Relaxed structures from a DFT study of Ta(CH3O)3(NH3) adsorbed on N-terminated ε-TaN(10-11)

They can include metastable forms and reference structures, such as a clean host or a free molecule. Learned potentials proposed many of the starting structures, and made any amorphous part.

A slab (C3H12N49O3Ta49), relaxed in rev-vdW-DF2 with the first 56 atoms held:
116
Lattice="10.7408 0 0 0 10.4199 0 0 0 27.5" pbc="T T F"
N 3.712 1.023 6
N 9.083 3.628 6
N 3.712 6.233 6
N 9.083 8.838 6
Ta 5.541 0 6.553
Ta 0.17 2.605 6.553
Ta 5.541 5.21 6.553
Ta 0.17 7.815 6.553
Ta 2.224 0 6.961
N 7.594 0.559 6.961
Ta 7.594 2.605 6.961
N 2.224 3.164 6.961
Ta 2.224 5.21 6.961
N 7.594 5.769 6.961
Ta 7.594 7.815 6.961
N 2.224 8.374 6.961
Ta 9.648 0 7.369
Ta 4.277 2.605 7.369
Ta 9.648 5.21 7.369
Ta 4.277 7.815 7.369
N 0.735 1.023 7.922
N 6.106 3.628 7.922
N 0.735 6.233 7.922
N 6.106 8.838 7.922
N 5.292 1.023 8.447
N 10.662 3.628 8.447
N 5.292 6.233 8.447
N 10.662 8.838 8.447
Ta 7.12 0 9
Ta 1.75 2.605 9
Ta 7.12 5.21 9
Ta 1.75 7.815 9
Ta 3.803 0 9.408
N 9.174 0.559 9.408
Ta 9.174 2.605 9.408
N 3.803 3.164 9.408
Ta 3.803 5.21 9.408
N 9.174 5.769 9.408
Ta 9.174 7.815 9.408
N 3.803 8.374 9.408
Ta 0.486 0 9.816
Ta 5.857 2.605 9.816
Ta 0.486 5.21 9.816
Ta 5.857 7.815 9.816
N 2.315 1.023 10.369
N 7.685 3.628 10.369
N 2.315 6.233 10.369
N 7.685 8.838 10.369
N 6.872 1.023 10.894
N 1.501 3.628 10.894
N 6.872 6.233 10.894
N 1.501 8.838 10.894
Ta 8.7 0 11.447
Ta 3.33 2.605 11.447
Ta 8.7 5.21 11.447
Ta 3.33 7.815 11.447
Ta 0.017 7.81 11.841
N 5.385 8.385 11.819
N 0.019 0.554 11.857
Ta 0.021 2.596 11.852
N 5.383 3.154 11.869
Ta 5.393 5.196 11.859
N 0.012 5.772 11.86
Ta 5.383 10.418 11.855
Ta 2.081 0.005 12.283
Ta 7.44 2.609 12.263
Ta 2.071 5.211 12.27
Ta 7.437 7.806 12.26
N 3.893 1.016 12.827
N 9.274 3.63 12.789
N 3.903 6.226 12.802
N 9.276 8.837 12.791
N 8.427 1.012 13.328
N 8.404 6.197 13.339
N 3.027 8.807 13.325
N 3.051 3.598 13.354
Ta 10.365 0.013 13.938
Ta 4.99 2.589 13.943
Ta 10.336 5.236 13.926
Ta 4.96 7.805 13.86
Ta 6.884 10.408 14.237
N 1.643 0.6 14.334
Ta 1.483 2.607 14.273
N 6.999 3.218 14.32
Ta 6.838 5.237 14.299
N 1.621 5.775 14.296
N 6.993 8.394 14.308
Ta 1.574 7.795 14.442
Ta 9.09 2.644 14.591
Ta 9.103 7.848 14.595
Ta 3.689 5.199 14.663
Ta 3.706 10.308 14.714
N 5.409 0.926 15.139
N 10.73 3.587 15.169
N 10.681 8.831 15.171
N 5.382 6.293 15.268
Ta 3.853 7.623 16.395
O 1.831 7.574 16.572
H 6.56 8.004 16.592
O 3.4 5.544 16.725
O 3.531 9.739 16.735
H 0.843 5.796 17.05
N 5.842 8.3 17.279
H 5.869 9.329 17.339
C 0.991 6.812 17.443
H 1.566 10.068 17.365
H 5.2 4.804 17.51
H 0.019 7.329 17.509
H 2.753 0.949 17.744
H 3.748 3.781 17.746
C 4.117 4.818 17.725
C 2.602 10.279 17.681
H 6.104 7.916 18.192
H 1.45 6.763 18.445
H 3.938 5.286 18.712
H 2.777 9.829 18.673

A slab (C3H12N49O3Ta49), relaxed in rev-vdW-DF2 with the first 56 atoms held:
116
Lattice="10.7408 0 0 0 10.4199 0 0 0 27.5" pbc="T T F"
N 3.712 1.023 6
N 9.083 3.628 6
N 3.712 6.233 6
N 9.083 8.838 6
Ta 5.541 0 6.553
Ta 0.17 2.605 6.553
Ta 5.541 5.21 6.553
Ta 0.17 7.815 6.553
Ta 2.224 0 6.961
N 7.594 0.559 6.961
Ta 7.594 2.605 6.961
N 2.224 3.164 6.961
Ta 2.224 5.21 6.961
N 7.594 5.769 6.961
Ta 7.594 7.815 6.961
N 2.224 8.374 6.961
Ta 9.648 0 7.369
Ta 4.277 2.605 7.369
Ta 9.648 5.21 7.369
Ta 4.277 7.815 7.369
N 0.735 1.023 7.922
N 6.106 3.628 7.922
N 0.735 6.233 7.922
N 6.106 8.838 7.922
N 5.292 1.023 8.447
N 10.662 3.628 8.447
N 5.292 6.233 8.447
N 10.662 8.838 8.447
Ta 7.12 0 9
Ta 1.75 2.605 9
Ta 7.12 5.21 9
Ta 1.75 7.815 9
Ta 3.803 0 9.408
N 9.174 0.559 9.408
Ta 9.174 2.605 9.408
N 3.803 3.164 9.408
Ta 3.803 5.21 9.408
N 9.174 5.769 9.408
Ta 9.174 7.815 9.408
N 3.803 8.374 9.408
Ta 0.486 0 9.816
Ta 5.857 2.605 9.816
Ta 0.486 5.21 9.816
Ta 5.857 7.815 9.816
N 2.315 1.023 10.369
N 7.685 3.628 10.369
N 2.315 6.233 10.369
N 7.685 8.838 10.369
N 6.872 1.023 10.894
N 1.501 3.628 10.894
N 6.872 6.233 10.894
N 1.501 8.838 10.894
Ta 8.7 0 11.447
Ta 3.33 2.605 11.447
Ta 8.7 5.21 11.447
Ta 3.33 7.815 11.447
Ta 5.385 5.204 11.837
N 0.013 5.782 11.816
N 0.014 0.555 11.864
Ta 0.02 2.596 11.862
N 5.382 3.166 11.856
Ta 0.016 7.814 11.855
N 5.391 8.366 11.86
Ta 5.393 10.408 11.85
Ta 2.073 0.006 12.261
Ta 7.441 2.603 12.272
Ta 2.061 5.2 12.261
Ta 7.45 7.821 12.284
N 3.908 1.024 12.786
N 9.267 3.621 12.812
N 3.9 6.229 12.789
N 9.269 8.836 12.818
N 3.033 3.588 13.343
N 8.39 6.206 13.345
N 3.062 8.828 13.32
N 8.423 0.994 13.353
Ta 4.965 2.624 13.925
Ta 10.317 5.214 13.866
Ta 4.988 7.826 13.938
Ta 10.361 10.419 13.939
Ta 1.533 7.804 14.236
N 1.637 0.622 14.314
Ta 1.461 2.63 14.297
N 6.982 3.169 14.3
N 1.614 5.787 14.31
N 7.023 8.409 14.339
Ta 6.861 10.417 14.274
Ta 6.904 5.179 14.399
Ta 3.726 0.034 14.591
Ta 3.723 5.232 14.592
Ta 9.055 2.587 14.664
Ta 9.116 7.766 14.704
N 0.069 8.774 15.133
N 5.367 0.981 15.169
N 5.302 6.214 15.161
N 10.737 3.669 15.296
Ta 9.421 5.001 16.422
H 1.34 5.388 16.419
O 7.357 5.191 16.48
O 8.793 3.003 16.722
O 9.147 7.092 16.732
H 6.726 2.773 17.001
N 0.734 5.426 17.27
H 6.465 6.83 17.408
C 7.678 2.569 17.513
C 6.65 5.76 17.583
H 10.327 8.548 17.634
H 7.775 1.483 17.665
H 5.683 5.244 17.688
H 0.891 6.333 17.726
C 9.428 7.946 17.847
H 1.07 4.687 17.896
H 8.578 8.628 18.006
H 7.7 3.083 18.488
H 7.239 5.623 18.505
H 9.568 7.342 18.76

A slab (C3H12N49O3Ta49), relaxed in rev-vdW-DF2 with the first 56 atoms held:
116
Lattice="10.7408 0 0 0 10.4199 0 0 0 27.5" pbc="T T F"
N 3.712 1.023 6
N 9.083 3.628 6
N 3.712 6.233 6
N 9.083 8.838 6
Ta 5.541 0 6.553
Ta 0.17 2.605 6.553
Ta 5.541 5.21 6.553
Ta 0.17 7.815 6.553
Ta 2.224 0 6.961
N 7.594 0.559 6.961
Ta 7.594 2.605 6.961
N 2.224 3.164 6.961
Ta 2.224 5.21 6.961
N 7.594 5.769 6.961
Ta 7.594 7.815 6.961
N 2.224 8.374 6.961
Ta 9.648 0 7.369
Ta 4.277 2.605 7.369
Ta 9.648 5.21 7.369
Ta 4.277 7.815 7.369
N 0.735 1.023 7.922
N 6.106 3.628 7.922
N 0.735 6.233 7.922
N 6.106 8.838 7.922
N 5.292 1.023 8.447
N 10.662 3.628 8.447
N 5.292 6.233 8.447
N 10.662 8.838 8.447
Ta 7.12 0 9
Ta 1.75 2.605 9
Ta 7.12 5.21 9
Ta 1.75 7.815 9
Ta 3.803 0 9.408
N 9.174 0.559 9.408
Ta 9.174 2.605 9.408
N 3.803 3.164 9.408
Ta 3.803 5.21 9.408
N 9.174 5.769 9.408
Ta 9.174 7.815 9.408
N 3.803 8.374 9.408
Ta 0.486 0 9.816
Ta 5.857 2.605 9.816
Ta 0.486 5.21 9.816
Ta 5.857 7.815 9.816
N 2.315 1.023 10.369
N 7.685 3.628 10.369
N 2.315 6.233 10.369
N 7.685 8.838 10.369
N 6.872 1.023 10.894
N 1.501 3.628 10.894
N 6.872 6.233 10.894
N 1.501 8.838 10.894
Ta 8.7 0 11.447
Ta 3.33 2.605 11.447
Ta 8.7 5.21 11.447
Ta 3.33 7.815 11.447
N 0.017 0.569 11.82
Ta 5.382 10.41 11.842
Ta 0.014 2.603 11.855
N 5.387 3.157 11.861
Ta 5.389 5.197 11.852
N 0.012 5.764 11.87
Ta 0.017 7.808 11.864
N 5.378 8.37 11.856
Ta 7.455 2.618 12.273
Ta 2.065 5.215 12.268
Ta 7.438 7.805 12.262
Ta 2.07 10.41 12.261
N 3.913 1.022 12.796
N 9.264 3.623 12.824
N 3.9 6.23 12.792
N 9.268 8.836 12.807
N 8.42 1.01 13.301
N 3.047 3.614 13.334
N 3.019 8.797 13.348
N 8.422 6.209 13.361
Ta 10.331 0.004 13.872
Ta 4.989 2.614 13.944
Ta 10.353 5.191 13.944
Ta 4.946 7.832 13.925
N 1.635 0.572 14.293
Ta 1.51 2.583 14.251
N 7.005 3.195 14.317
Ta 6.86 5.204 14.269
N 1.621 5.835 14.319
Ta 1.447 7.848 14.311
N 6.958 8.388 14.273
Ta 6.927 10.4 14.283
Ta 3.743 0.027 14.604
Ta 3.719 5.24 14.595
Ta 9.069 2.498 14.725
Ta 9.015 7.852 14.675
N 0.032 3.536 15.137
N 5.398 0.965 15.169
N 5.366 6.187 15.165
N 10.695 8.916 15.273
Ta 9.243 10.246 16.481
O 8.919 1.975 16.728
O 8.618 8.264 16.717
H 1.77 9.742 17.038
H 6.822 1.012 17.239
H 6.658 7.674 17.154
H 6.534 9.845 17.529
N 7.241 0.161 17.637
H 7.953 6.54 17.619
C 7.68 7.605 17.566
O 10.711 0.121 17.682
H 1.85 0.98 17.742
H 10.486 2.983 17.673
C 9.419 2.761 17.822
C 1.363 10.412 17.823
H 8.858 3.707 17.857
H 7.381 0.307 18.645
H 7.725 8.038 18.58
H 9.284 2.21 18.766
H 1.595 9.978 18.811

A slab (C3H12N49O3Ta49), relaxed in rev-vdW-DF2 with the first 56 atoms held:
116
Lattice="10.7408 0 0 0 10.4199 0 0 0 27.5" pbc="T T F"
N 3.712 1.023 6
N 9.083 3.628 6
N 3.712 6.233 6
N 9.083 8.838 6
Ta 5.541 0 6.553
Ta 0.17 2.605 6.553
Ta 5.541 5.21 6.553
Ta 0.17 7.815 6.553
Ta 2.224 0 6.961
N 7.594 0.559 6.961
Ta 7.594 2.605 6.961
N 2.224 3.164 6.961
Ta 2.224 5.21 6.961
N 7.594 5.769 6.961
Ta 7.594 7.815 6.961
N 2.224 8.374 6.961
Ta 9.648 0 7.369
Ta 4.277 2.605 7.369
Ta 9.648 5.21 7.369
Ta 4.277 7.815 7.369
N 0.735 1.023 7.922
N 6.106 3.628 7.922
N 0.735 6.233 7.922
N 6.106 8.838 7.922
N 5.292 1.023 8.447
N 10.662 3.628 8.447
N 5.292 6.233 8.447
N 10.662 8.838 8.447
Ta 7.12 0 9
Ta 1.75 2.605 9
Ta 7.12 5.21 9
Ta 1.75 7.815 9
Ta 3.803 0 9.408
N 9.174 0.559 9.408
Ta 9.174 2.605 9.408
N 3.803 3.164 9.408
Ta 3.803 5.21 9.408
N 9.174 5.769 9.408
Ta 9.174 7.815 9.408
N 3.803 8.374 9.408
Ta 0.486 0 9.816
Ta 5.857 2.605 9.816
Ta 0.486 5.21 9.816
Ta 5.857 7.815 9.816
N 2.315 1.023 10.369
N 7.685 3.628 10.369
N 2.315 6.233 10.369
N 7.685 8.838 10.369
N 6.872 1.023 10.894
N 1.501 3.628 10.894
N 6.872 6.233 10.894
N 1.501 8.838 10.894
Ta 8.7 0 11.447
Ta 3.33 2.605 11.447
Ta 8.7 5.21 11.447
Ta 3.33 7.815 11.447
N 0.019 0.572 11.816
Ta 5.389 5.198 11.848
Ta 5.385 10.407 11.847
Ta 0.014 2.606 11.853
N 5.389 3.157 11.862
N 0.013 5.772 11.87
Ta 0.015 7.815 11.872
N 5.377 8.369 11.853
Ta 7.453 2.62 12.274
Ta 2.067 5.219 12.266
Ta 7.437 7.807 12.259
Ta 2.073 10.407 12.263
N 3.912 1.02 12.796
N 9.272 3.636 12.821
N 3.898 6.229 12.789
N 9.258 8.841 12.812
N 8.404 1.003 13.326
N 3.058 3.618 13.323
N 8.422 6.208 13.356
N 3.017 8.789 13.359
Ta 10.333 0.038 13.852
Ta 4.989 2.614 13.94
Ta 10.36 5.209 13.947
Ta 4.949 7.823 13.918
Ta 1.533 2.593 14.24
N 1.626 0.581 14.3
N 7.007 3.212 14.308
Ta 6.85 5.21 14.261
N 1.628 5.846 14.322
Ta 1.428 7.856 14.321
N 6.957 8.358 14.278
Ta 6.915 10.371 14.327
Ta 3.748 0.016 14.602
Ta 3.718 5.237 14.595
Ta 9.116 2.528 14.683
Ta 9.008 7.825 14.66
N 5.403 0.949 15.162
N 0.049 3.541 15.155
N 5.358 6.185 15.165
N 10.676 8.964 15.333
H 1.276 0.447 16.487
O 8.591 1.753 16.536
Ta 9.373 10.129 16.539
O 8.616 8.215 16.692
H 6.705 2.588 16.812
H 6.554 8.03 16.996
H 0.476 1.761 17.107
N 0.547 0.734 17.164
C 7.575 2.291 17.414
C 7.503 7.775 17.492
H 7.573 6.682 17.591
H 7.988 3.166 17.94
H 0.858 0.485 18.109
H 7.27 1.522 18.134
H 7.572 8.262 18.473
O 8.982 10.199 18.467
H 9.59 1.605 19.298
C 9.292 0.577 19.581
H 10.114 0.124 20.165
H 8.417 0.656 20.249

A slab (C3H12N49O3Ta49), relaxed in rev-vdW-DF2 with the first 56 atoms held:
116
Lattice="10.7408 0 0 0 10.4199 0 0 0 27.5" pbc="T T F"
N 3.712 1.023 6
N 9.083 3.628 6
N 3.712 6.233 6
N 9.083 8.838 6
Ta 5.541 0 6.553
Ta 0.17 2.605 6.553
Ta 5.541 5.21 6.553
Ta 0.17 7.815 6.553
Ta 2.224 0 6.961
N 7.594 0.559 6.961
Ta 7.594 2.605 6.961
N 2.224 3.164 6.961
Ta 2.224 5.21 6.961
N 7.594 5.769 6.961
Ta 7.594 7.815 6.961
N 2.224 8.374 6.961
Ta 9.648 0 7.369
Ta 4.277 2.605 7.369
Ta 9.648 5.21 7.369
Ta 4.277 7.815 7.369
N 0.735 1.023 7.922
N 6.106 3.628 7.922
N 0.735 6.233 7.922
N 6.106 8.838 7.922
N 5.292 1.023 8.447
N 10.662 3.628 8.447
N 5.292 6.233 8.447
N 10.662 8.838 8.447
Ta 7.12 0 9
Ta 1.75 2.605 9
Ta 7.12 5.21 9
Ta 1.75 7.815 9
Ta 3.803 0 9.408
N 9.174 0.559 9.408
Ta 9.174 2.605 9.408
N 3.803 3.164 9.408
Ta 3.803 5.21 9.408
N 9.174 5.769 9.408
Ta 9.174 7.815 9.408
N 3.803 8.374 9.408
Ta 0.486 0 9.816
Ta 5.857 2.605 9.816
Ta 0.486 5.21 9.816
Ta 5.857 7.815 9.816
N 2.315 1.023 10.369
N 7.685 3.628 10.369
N 2.315 6.233 10.369
N 7.685 8.838 10.369
N 6.872 1.023 10.894
N 1.501 3.628 10.894
N 6.872 6.233 10.894
N 1.501 8.838 10.894
Ta 8.7 0 11.447
Ta 3.33 2.605 11.447
Ta 8.7 5.21 11.447
Ta 3.33 7.815 11.447
N 5.376 3.151 11.848
N 0.014 0.555 11.859
Ta 0.025 2.595 11.858
Ta 5.376 5.197 11.852
N 0.007 5.764 11.857
Ta 0.021 7.804 11.85
N 5.389 8.354 11.863
Ta 5.4 10.394 11.852
Ta 2.075 0.006 12.262
Ta 7.429 2.596 12.26
Ta 2.058 5.208 12.292
Ta 7.44 7.818 12.269
N 3.919 1.012 12.787
N 9.264 3.624 12.784
N 3.886 6.228 12.812
N 9.277 8.837 12.797
N 8.424 1.009 13.326
N 3.05 3.597 13.346
N 3.068 8.835 13.304
N 8.396 6.209 13.393
Ta 10.337 0.015 13.944
Ta 4.974 2.591 13.925
Ta 10.261 5.194 13.891
Ta 4.982 7.799 13.937
Ta 6.827 5.151 14.223
Ta 1.532 7.886 14.237
N 1.655 0.577 14.33
Ta 1.53 2.585 14.302
N 6.998 3.139 14.333
N 7.005 8.397 14.33
Ta 6.894 10.417 14.28
N 1.569 5.846 14.382
Ta 3.736 0.021 14.598
Ta 9.089 2.619 14.581
Ta 9.072 7.906 14.62
Ta 3.706 5.148 14.692
N 5.417 6.165 15.142
N 5.386 0.955 15.172
N 0.049 8.805 15.178
N 10.738 3.604 15.322
O 9.888 6.145 15.895
Ta 1.135 4.969 16.298
O 3.191 5.224 16.725
H 7.963 6.245 16.744
C 8.954 5.795 16.943
H 8.828 4.7 17.002
H 0.721 7.757 17.144
H 2.296 7.327 17.41
N 1.324 6.999 17.499
H 3.944 3.487 17.605
H 10.644 2.23 17.723
H 4.979 4.956 17.701
C 3.946 4.58 17.755
H 9.337 6.177 17.907
O 0.933 4.015 17.96
C 0.399 2.832 18.506
H 1.134 6.851 18.497
H 3.505 4.819 18.736
H 1.203 2.229 18.959
H 10.404 3.078 19.291
